Relaxed structures: Im-3m Na(110) on P4/mmm TaRu(110)

8 cells of Na(110) on 7 of TaRu(110), with [3-3-1] along [2-21]; the film is strained by +2.2% and +0.5% in the plane and −1.1% along its normal. The learned potential PET-MAD placed the film on the substrate, for up to three pairs of terminations. DFT then relaxed up to 6 Å on each side of the interface, with the rest of the substrate held and the rest of the film rigid, and the same atoms of each slab alone.

The interface (Na32Ru42Ta42), relaxed in r2SCAN+rVV10:
116
Lattice="3.3781 8.6036 0 -10.1344 4.3018 0 0 0 35.84" pbc="T T F"
Ta -3.371 2.152 6.733
Ta 0.007 2.152 6.733
Ta -6.749 6.454 6.733
Ta -3.371 6.454 6.733
Ta 0.007 6.454 6.733
Ta -6.749 10.756 6.733
Ta -3.371 10.756 6.733
Ru -8.435 4.301 6.931
Ru -5.057 4.301 6.931
Ru -1.678 4.301 6.931
Ru -8.435 8.603 6.931
Ru -5.057 8.603 6.931
Ru -1.678 8.603 6.931
Ru 1.7 8.603 6.931
Ta 0 0 8.896
Ta -6.756 4.301 8.896
Ta -3.378 4.301 8.896
Ta 0 4.301 8.896
Ta -6.756 8.603 8.896
Ta -3.378 8.603 8.896
Ta 0 8.603 8.896
Ru -1.696 2.15 9.015
Ru -8.452 6.451 9.015
Ru -5.074 6.452 9.015
Ru -1.696 6.452 9.015
Ru 1.682 6.452 9.015
Ru -5.074 10.753 9.015
Ru -1.696 10.753 9.015
Ta -3.378 2.15 11.12
Ta 0 2.15 11.12
Ru -8.446 4.303 11.127
Ru -5.068 4.303 11.127
Ru -1.689 4.303 11.127
Ru 1.689 4.303 11.127
Ta -6.756 6.452 11.12
Ta -3.378 6.452 11.12
Ta 0 6.452 11.12
Ru -5.068 8.604 11.127
Ru -1.689 8.604 11.127
Ru 1.689 8.604 11.127
Ta -6.756 10.754 11.12
Ta -3.378 10.754 11.12
Ru -1.467 2.152 13.275
Ta 0.012 4.368 13.284
Ta -6.795 4.45 13.267
Ru -4.847 6.396 13.278
Ru -8.592 6.47 13.275
Ru -1.64 6.461 13.276
Ru 1.686 6.473 13.268
Ta -6.746 8.488 13.321
Ta -3.385 8.553 13.272
Ru -5.103 10.739 13.263
Ru -1.958 10.768 13.26
Ta -6.736 12.86 13.289
Ta -3.372 4.104 13.418
Ta -0.009 8.797 13.408
Ta -3.366 2.138 15.388
Ru -8.47 4.303 15.447
Ru -5.359 4.285 15.421
Ru -1.447 4.34 15.447
Ru 1.511 4.356 15.436
Ta -6.754 6.598 15.427
Ru -4.861 8.506 15.449
Ru -1.918 8.596 15.422
Ta -3.49 10.752 15.449
Ta 0.058 2.155 15.507
Ta -3.325 6.262 15.526
Ta 0.028 6.661 15.509
Ru 1.993 8.58 15.46
Ta -6.741 10.573 15.486
Ta -3.468 3.915 17.388
Ta -0.051 8.968 17.417
Ru -1.404 2.19 17.514
Ru -4.997 6.352 17.518
Ru -8.377 6.471 17.543
Ru -1.562 6.523 17.492
Ru 1.792 6.458 17.539
Ru -5.124 10.707 17.514
Ru -2.012 10.721 17.461
Ta -6.777 8.545 17.649
Ta -6.787 4.355 17.655
Ta 0.032 4.393 17.706
Ta -3.446 8.515 17.729
Ta -6.732 12.882 17.73
Na -2.735 5.335 20.128
Na 0.035 7.172 20.11
Na -6.437 10.709 20.275
Na -2.296 10.662 20.332
Na -1.647 1.794 20.361
Na -5.306 7.302 20.399
Na 1.325 3.901 20.542
Na -8.045 5.052 20.505
Na -5.253 4.884 23.329
Na -2.716 7.701 23.26
Na -1.058 4.462 23.402
Na 1.543 7.076 23.426
Na -3.556 1.71 23.502
Na -4.47 10.89 23.454
Na -9.594 5.524 23.552
Na -6.943 8.118 23.56
Na -1.478 1.457 26.395
Na 1.056 4.146 26.395
Na -3.167 4.683 26.395
Na -7.389 5.221 26.395
Na -0.633 7.372 26.395
Na -4.856 7.91 26.395
Na -2.322 10.598 26.395
Na -6.545 11.136 26.395
Na -3.589 1.73 29.318
Na -1.055 4.419 29.318
Na -5.278 4.956 29.318
Na -9.5 5.494 29.318
Na 1.478 7.107 29.318
Na -2.744 7.645 29.318
Na -6.967 8.183 29.318
Na -4.433 10.871 29.318

The strained slab of Im-3m Na(110) alone (Na32), relaxed in r2SCAN+rVV10:
32
Lattice="3.3781 8.6036 0 -10.1344 4.3018 0 0 0 22.4" pbc="T T F"
Na 1.03 4.166 6.834
Na -3.195 4.705 6.837
Na -7.41 5.247 6.845
Na -0.665 7.393 6.84
Na -4.879 7.931 6.841
Na -2.345 10.624 6.847
Na -6.566 11.158 6.836
Na -1.505 1.475 6.851
Na -3.622 1.754 9.726
Na -1.084 4.435 9.714
Na -5.303 4.979 9.718
Na -9.527 5.511 9.722
Na 1.446 7.133 9.712
Na -2.776 7.665 9.722
Na -6.998 8.205 9.716
Na -4.467 10.894 9.719
Na -1.506 1.481 12.642
Na 1.028 4.17 12.642
Na -3.195 4.708 12.642
Na -7.418 5.245 12.642
Na -0.661 7.396 12.642
Na -4.884 7.934 12.642
Na -2.35 10.623 12.642
Na -6.573 11.16 12.642
Na -3.617 1.754 15.566
Na -1.083 4.443 15.566
Na -5.306 4.981 15.566
Na -9.529 5.518 15.566
Na 1.45 7.131 15.566
Na -2.773 7.669 15.566
Na -6.995 8.207 15.566
Na -4.462 10.896 15.566
